Relaxed structures from a DFT study of CH3CHCH adsorbed on Si-terminated NbSi2(10-12)

They can include metastable forms and reference structures, such as a clean host or a free molecule. Learned potentials proposed many of the starting structures, and made any amorphous part.

A slab (C3H5Nb27Si60), relaxed in rev-vdW-DF2 with the first 45 atoms held:
95
Lattice="14.3393 0 0 -4.658 10.7008 0 0 0 25" pbc="T T F"
Si 10.837 1.617 6
Si 6.56 2.243 6.037
Si -0.275 5.184 6
Si 9.787 5.81 6.037
Si 2.952 8.751 6
Si -1.325 9.377 6.037
Si 13.782 0.504 6.487
Si 2.67 4.071 6.487
Si 5.897 7.638 6.487
Nb 8.364 0.541 6.881
Si 4.105 1.081 6.863
Nb 11.592 4.108 6.881
Si 7.332 4.648 6.863
Nb 0.479 7.674 6.881
Si 10.559 8.215 6.863
Nb 0.284 2.986 7.313
Nb 3.511 6.553 7.313
Nb 6.738 10.12 7.313
Nb 1.702 0.082 7.744
Nb 4.929 3.648 7.744
Nb 8.156 7.215 7.744
Si 9.119 3.031 7.763
Si -1.993 6.598 7.763
Si 1.234 10.165 7.763
Si 12.238 1.901 8.138
Si 1.126 5.468 8.138
Si 4.353 9.035 8.138
Si 6.803 2.023 8.588
Si 2.526 2.649 8.626
Si 10.03 5.59 8.588
Si 5.753 6.216 8.626
Si -1.082 9.157 8.588
Si 8.981 9.783 8.626
Si 9.748 0.911 9.076
Si -1.364 4.478 9.076
Si 1.863 8.045 9.076
Nb 4.331 0.947 9.47
Si 0.071 1.487 9.451
Nb 7.558 4.514 9.47
Si 3.298 5.054 9.451
Nb 10.785 8.081 9.47
Si 6.525 8.621 9.451
Nb 10.589 3.393 9.901
Nb -0.523 6.96 9.901
Nb 2.704 10.526 9.901
Nb 12.004 0.494 10.313
Si 5.089 3.423 10.316
Nb 0.897 4.063 10.316
Si 8.308 6.988 10.316
Nb 4.118 7.627 10.307
Si -2.801 10.556 10.32
Si 8.221 2.305 10.711
Si 11.449 5.855 10.706
Si 0.331 9.444 10.719
Si 1.719 6.616 11.122
Si 12.837 3.073 11.193
Si 5.955 5.996 11.249
Si 9.181 9.569 11.233
Si 4.953 10.199 11.178
Si 2.724 2.437 11.267
Si 5.71 1.328 11.699
Si 8.932 4.893 11.709
Si -2.163 8.447 11.725
Nb 0.31 1.386 12.033
Nb 3.548 4.941 12.029
Nb 6.765 8.511 12.038
Si 10.459 1.889 12.214
Si -0.674 5.49 12.233
Si 2.572 9.037 12.206
Nb 3.351 0.21 12.4
Nb 6.58 3.769 12.403
Nb 9.787 7.352 12.403
Nb 11.181 4.425 12.85
Nb 7.96 0.874 12.859
Si 4.39 7.38 12.932
Nb 0.111 8.007 12.917
Si 12.283 0.203 12.954
Si 1.127 3.821 12.952
Si 4.221 2.628 13.205
Si 7.431 6.202 13.202
Si -3.729 9.802 13.195
Si 1.845 6.253 13.478
Si 12.759 2.546 13.584
Si 8.909 3.286 13.597
Si -2.34 6.786 13.642
Si 4.937 9.751 13.581
Si 1.027 10.462 13.601
C -1.301 7.707 14.882
H -1.602 8.728 15.152
H -0.01 6.11 15.45
C -0.19 7.189 15.522
H 1.639 7.718 16.559
C 0.558 7.91 16.603
H 0.392 8.995 16.555
H 0.204 7.548 17.585

A slab (C3H5Nb27Si60), relaxed in rev-vdW-DF2 with the first 45 atoms held:
95
Lattice="14.3393 0 0 -4.658 10.7008 0 0 0 25" pbc="T T F"
Si 10.837 1.617 6
Si 6.56 2.243 6.037
Si -0.275 5.184 6
Si 9.787 5.81 6.037
Si 2.952 8.751 6
Si -1.325 9.377 6.037
Si 13.782 0.504 6.487
Si 2.67 4.071 6.487
Si 5.897 7.638 6.487
Nb 8.364 0.541 6.881
Si 4.105 1.081 6.863
Nb 11.592 4.108 6.881
Si 7.332 4.648 6.863
Nb 0.479 7.674 6.881
Si 10.559 8.215 6.863
Nb 0.284 2.986 7.313
Nb 3.511 6.553 7.313
Nb 6.738 10.12 7.313
Nb 1.702 0.082 7.744
Nb 4.929 3.648 7.744
Nb 8.156 7.215 7.744
Si 9.119 3.031 7.763
Si -1.993 6.598 7.763
Si 1.234 10.165 7.763
Si 12.238 1.901 8.138
Si 1.126 5.468 8.138
Si 4.353 9.035 8.138
Si 6.803 2.023 8.588
Si 2.526 2.649 8.626
Si 10.03 5.59 8.588
Si 5.753 6.216 8.626
Si -1.082 9.157 8.588
Si 8.981 9.783 8.626
Si 9.748 0.911 9.076
Si -1.364 4.478 9.076
Si 1.863 8.045 9.076
Nb 4.331 0.947 9.47
Si 0.071 1.487 9.451
Nb 7.558 4.514 9.47
Si 3.298 5.054 9.451
Nb 10.785 8.081 9.47
Si 6.525 8.621 9.451
Nb 10.589 3.393 9.901
Nb -0.523 6.96 9.901
Nb 2.704 10.526 9.901
Nb 12.009 0.496 10.323
Si 5.078 3.42 10.322
Nb 0.891 4.058 10.309
Si 8.305 6.996 10.318
Nb 4.119 7.625 10.308
Si -2.797 10.554 10.318
Si 8.217 2.304 10.713
Si 11.439 5.881 10.709
Si 0.334 9.437 10.712
Si 12.84 3.102 11.207
Si 5.956 6 11.247
Si 1.723 6.633 11.179
Si 9.195 9.557 11.236
Si 4.951 10.199 11.189
Si 2.731 2.429 11.251
Si 5.706 1.327 11.716
Si 8.93 4.912 11.708
Si -2.176 8.462 11.7
Nb 0.319 1.379 12.035
Nb 3.534 4.944 12.034
Nb 6.761 8.502 12.041
Si 10.489 1.88 12.206
Si -0.659 5.468 12.194
Si 2.572 9.031 12.209
Nb 3.354 0.202 12.408
Nb 6.567 3.781 12.411
Nb 9.803 7.339 12.406
Si 12.268 0.149 12.95
Nb 7.967 0.868 12.865
Si 1.167 3.795 12.938
Nb 11.174 4.435 12.903
Si 4.379 7.336 12.945
Nb 0.077 8.012 12.867
Si 4.19 2.631 13.214
Si 7.41 6.194 13.217
Si -3.685 9.768 13.206
Si 12.807 2.398 13.55
Si 8.888 3.268 13.513
Si 1.7 6.167 13.575
Si -2.206 6.883 13.587
Si 4.872 9.68 13.581
Si 1.029 10.423 13.604
C 12.269 3.568 14.858
H 10.439 2.56 15.329
C 10.941 3.537 15.339
H -1.378 4.318 15.261
H 10.931 5.472 16.31
C 10.472 4.48 16.416
H 9.38 4.605 16.41
H 10.755 4.074 17.403

A slab (C3H5Nb27Si60), relaxed in rev-vdW-DF2 with the first 45 atoms held:
95
Lattice="14.3393 0 0 -4.658 10.7008 0 0 0 25" pbc="T T F"
Si 10.837 1.617 6
Si 6.56 2.243 6.037
Si -0.275 5.184 6
Si 9.787 5.81 6.037
Si 2.952 8.751 6
Si -1.325 9.377 6.037
Si 13.782 0.504 6.487
Si 2.67 4.071 6.487
Si 5.897 7.638 6.487
Nb 8.364 0.541 6.881
Si 4.105 1.081 6.863
Nb 11.592 4.108 6.881
Si 7.332 4.648 6.863
Nb 0.479 7.674 6.881
Si 10.559 8.215 6.863
Nb 0.284 2.986 7.313
Nb 3.511 6.553 7.313
Nb 6.738 10.12 7.313
Nb 1.702 0.082 7.744
Nb 4.929 3.648 7.744
Nb 8.156 7.215 7.744
Si 9.119 3.031 7.763
Si -1.993 6.598 7.763
Si 1.234 10.165 7.763
Si 12.238 1.901 8.138
Si 1.126 5.468 8.138
Si 4.353 9.035 8.138
Si 6.803 2.023 8.588
Si 2.526 2.649 8.626
Si 10.03 5.59 8.588
Si 5.753 6.216 8.626
Si -1.082 9.157 8.588
Si 8.981 9.783 8.626
Si 9.748 0.911 9.076
Si -1.364 4.478 9.076
Si 1.863 8.045 9.076
Nb 4.331 0.947 9.47
Si 0.071 1.487 9.451
Nb 7.558 4.514 9.47
Si 3.298 5.054 9.451
Nb 10.785 8.081 9.47
Si 6.525 8.621 9.451
Nb 10.589 3.393 9.901
Nb -0.523 6.96 9.901
Nb 2.704 10.526 9.901
Nb 12.008 0.484 10.336
Si 5.088 3.421 10.319
Nb 0.895 4.059 10.308
Si 8.307 6.987 10.315
Nb 4.118 7.626 10.303
Si -2.797 10.558 10.352
Si 8.222 2.303 10.712
Si 11.455 5.867 10.704
Si 0.332 9.435 10.708
Si 9.238 9.558 11.145
Si 2.74 2.45 11.248
Si 12.846 3.066 11.2
Si 5.952 5.997 11.241
Si 1.718 6.618 11.158
Si 4.956 10.195 11.179
Si 5.708 1.304 11.71
Si 8.932 4.879 11.706
Si -2.193 8.459 11.715
Nb 3.547 4.962 12.033
Nb 6.766 8.503 12.05
Nb 0.329 1.355 12.088
Si 10.444 1.91 12.179
Si -0.657 5.467 12.215
Si 2.583 9.027 12.213
Nb 6.585 3.768 12.401
Nb 9.802 7.308 12.394
Nb 3.355 0.229 12.469
Nb 7.968 0.885 12.874
Si 1.155 3.851 12.926
Nb 11.192 4.448 12.854
Si 4.387 7.386 12.937
Nb 0.078 8.028 12.86
Si 12.328 0.181 12.999
Si 4.257 2.669 13.174
Si 7.408 6.175 13.2
Si 9.841 9.633 13.463
Si 12.689 2.521 13.601
Si 8.919 3.289 13.603
Si 1.799 6.271 13.566
Si -2.185 6.846 13.605
Si 4.963 9.77 13.578
Si 1.057 10.415 13.613
C 1.428 0.263 13.945
H 1.024 1.298 14.156
C 2.529 0.009 14.807
H -1.906 9.657 15.015
H 2.73 2.006 15.627
C 2.922 0.958 15.907
H 3.985 0.862 16.173
H 2.331 0.733 16.814

A slab (C3H5Nb27Si60), relaxed in rev-vdW-DF2 with the first 45 atoms held:
95
Lattice="14.3393 0 0 -4.658 10.7008 0 0 0 25" pbc="T T F"
Si 10.837 1.617 6
Si 6.56 2.243 6.037
Si -0.275 5.184 6
Si 9.787 5.81 6.037
Si 2.952 8.751 6
Si -1.325 9.377 6.037
Si 13.782 0.504 6.487
Si 2.67 4.071 6.487
Si 5.897 7.638 6.487
Nb 8.364 0.541 6.881
Si 4.105 1.081 6.863
Nb 11.592 4.108 6.881
Si 7.332 4.648 6.863
Nb 0.479 7.674 6.881
Si 10.559 8.215 6.863
Nb 0.284 2.986 7.313
Nb 3.511 6.553 7.313
Nb 6.738 10.12 7.313
Nb 1.702 0.082 7.744
Nb 4.929 3.648 7.744
Nb 8.156 7.215 7.744
Si 9.119 3.031 7.763
Si -1.993 6.598 7.763
Si 1.234 10.165 7.763
Si 12.238 1.901 8.138
Si 1.126 5.468 8.138
Si 4.353 9.035 8.138
Si 6.803 2.023 8.588
Si 2.526 2.649 8.626
Si 10.03 5.59 8.588
Si 5.753 6.216 8.626
Si -1.082 9.157 8.588
Si 8.981 9.783 8.626
Si 9.748 0.911 9.076
Si -1.364 4.478 9.076
Si 1.863 8.045 9.076
Nb 4.331 0.947 9.47
Si 0.071 1.487 9.451
Nb 7.558 4.514 9.47
Si 3.298 5.054 9.451
Nb 10.785 8.081 9.47
Si 6.525 8.621 9.451
Nb 10.589 3.393 9.901
Nb -0.523 6.96 9.901
Nb 2.704 10.526 9.901
Nb 12.004 0.493 10.307
Si 5.083 3.424 10.318
Nb 0.892 4.061 10.313
Si 8.314 6.998 10.317
Nb 4.122 7.631 10.314
Si -2.803 10.555 10.319
Si 8.217 2.302 10.72
Si 11.445 5.872 10.709
Si 0.337 9.422 10.701
Si 2.728 2.432 11.226
Si 12.839 3.066 11.178
Si 1.727 6.639 11.189
Si 4.948 10.196 11.163
Si 5.946 6.009 11.264
Si 9.183 9.567 11.254
Si 5.722 1.321 11.732
Si 8.941 4.907 11.688
Si -2.182 8.461 11.706
Nb 0.314 1.381 12.035
Nb 3.538 4.955 12.031
Nb 6.771 8.516 12.028
Si 10.459 1.894 12.197
Si -0.656 5.45 12.21
Si 2.555 9.047 12.211
Nb 3.34 0.216 12.407
Nb 6.582 3.78 12.388
Nb 9.807 7.34 12.404
Nb 0.068 7.987 12.838
Si 12.272 0.234 12.938
Nb 7.987 0.899 12.922
Nb 11.191 4.444 12.86
Si 1.179 3.763 12.956
Si 4.372 7.381 12.955
Si 4.135 2.671 13.198
Si 7.442 6.197 13.203
Si -3.673 9.774 13.204
Si 5.025 9.781 13.547
Si 12.82 2.608 13.575
Si 8.932 3.327 13.574
Si 1.643 6.106 13.578
Si -2.202 6.857 13.594
Si 0.91 10.329 13.634
C 6.744 0.218 14.939
H 6.319 2.309 15.068
C 6.996 1.503 15.377
H 2.656 10.115 15.425
C 7.899 1.812 16.535
H 8.361 2.806 16.451
H 8.695 1.062 16.638
H 7.302 1.81 17.464

A slab (C3H5Nb27Si60), relaxed in rev-vdW-DF2 with the first 45 atoms held:
95
Lattice="14.3393 0 0 -4.658 10.7008 0 0 0 25" pbc="T T F"
Si 10.837 1.617 6
Si 6.56 2.243 6.037
Si -0.275 5.184 6
Si 9.787 5.81 6.037
Si 2.952 8.751 6
Si -1.325 9.377 6.037
Si 13.782 0.504 6.487
Si 2.67 4.071 6.487
Si 5.897 7.638 6.487
Nb 8.364 0.541 6.881
Si 4.105 1.081 6.863
Nb 11.592 4.108 6.881
Si 7.332 4.648 6.863
Nb 0.479 7.674 6.881
Si 10.559 8.215 6.863
Nb 0.284 2.986 7.313
Nb 3.511 6.553 7.313
Nb 6.738 10.12 7.313
Nb 1.702 0.082 7.744
Nb 4.929 3.648 7.744
Nb 8.156 7.215 7.744
Si 9.119 3.031 7.763
Si -1.993 6.598 7.763
Si 1.234 10.165 7.763
Si 12.238 1.901 8.138
Si 1.126 5.468 8.138
Si 4.353 9.035 8.138
Si 6.803 2.023 8.588
Si 2.526 2.649 8.626
Si 10.03 5.59 8.588
Si 5.753 6.216 8.626
Si -1.082 9.157 8.588
Si 8.981 9.783 8.626
Si 9.748 0.911 9.076
Si -1.364 4.478 9.076
Si 1.863 8.045 9.076
Nb 4.331 0.947 9.47
Si 0.071 1.487 9.451
Nb 7.558 4.514 9.47
Si 3.298 5.054 9.451
Nb 10.785 8.081 9.47
Si 6.525 8.621 9.451
Nb 10.589 3.393 9.901
Nb -0.523 6.96 9.901
Nb 2.704 10.526 9.901
Nb 12.007 0.487 10.335
Si 5.086 3.427 10.317
Nb 0.897 4.065 10.302
Si 8.299 6.996 10.338
Nb 4.112 7.631 10.314
Si -2.778 10.563 10.316
Si 8.222 2.301 10.711
Si 11.453 5.87 10.71
Si 0.324 9.443 10.715
Si 2.748 2.432 11.233
Si 12.824 3.064 11.165
Si 5.964 6.004 11.226
Si 1.725 6.638 11.176
Si 9.205 9.552 11.171
Si 4.961 10.225 11.21
Si 5.694 1.332 11.717
Si 8.943 4.897 11.69
Si -2.227 8.47 11.775
Nb 0.331 1.431 11.997
Nb 3.528 4.946 12.043
Nb 6.794 8.534 12.081
Si -0.647 5.485 12.194
Si 2.571 9.031 12.191
Si 10.456 1.868 12.268
Nb 3.345 0.201 12.423
Nb 6.579 3.772 12.395
Nb 9.774 7.343 12.435
Nb 7.952 0.883 12.866
Si 1.151 3.857 12.929
Nb 11.196 4.464 12.872
Nb 0.063 8.025 12.87
Si 12.442 0.439 12.973
Si 4.433 7.291 12.959
Si 4.171 2.635 13.219
Si 7.382 6.16 13.225
Si -3.793 9.896 13.188
Si -1.244 2.895 13.584
Si 8.916 3.305 13.599
Si 1.723 6.222 13.578
Si -2.179 6.825 13.608
Si 4.744 9.592 13.576
Si 1.022 10.417 13.589
C 7.813 9.548 13.987
H 9.223 7.928 14.396
C 9.219 9.08 14.405
H 7.157 9.628 14.871
C 9.575 9.384 15.87
H 9.567 10.472 16.042
H -3.768 9 16.135
H 8.836 8.924 16.547
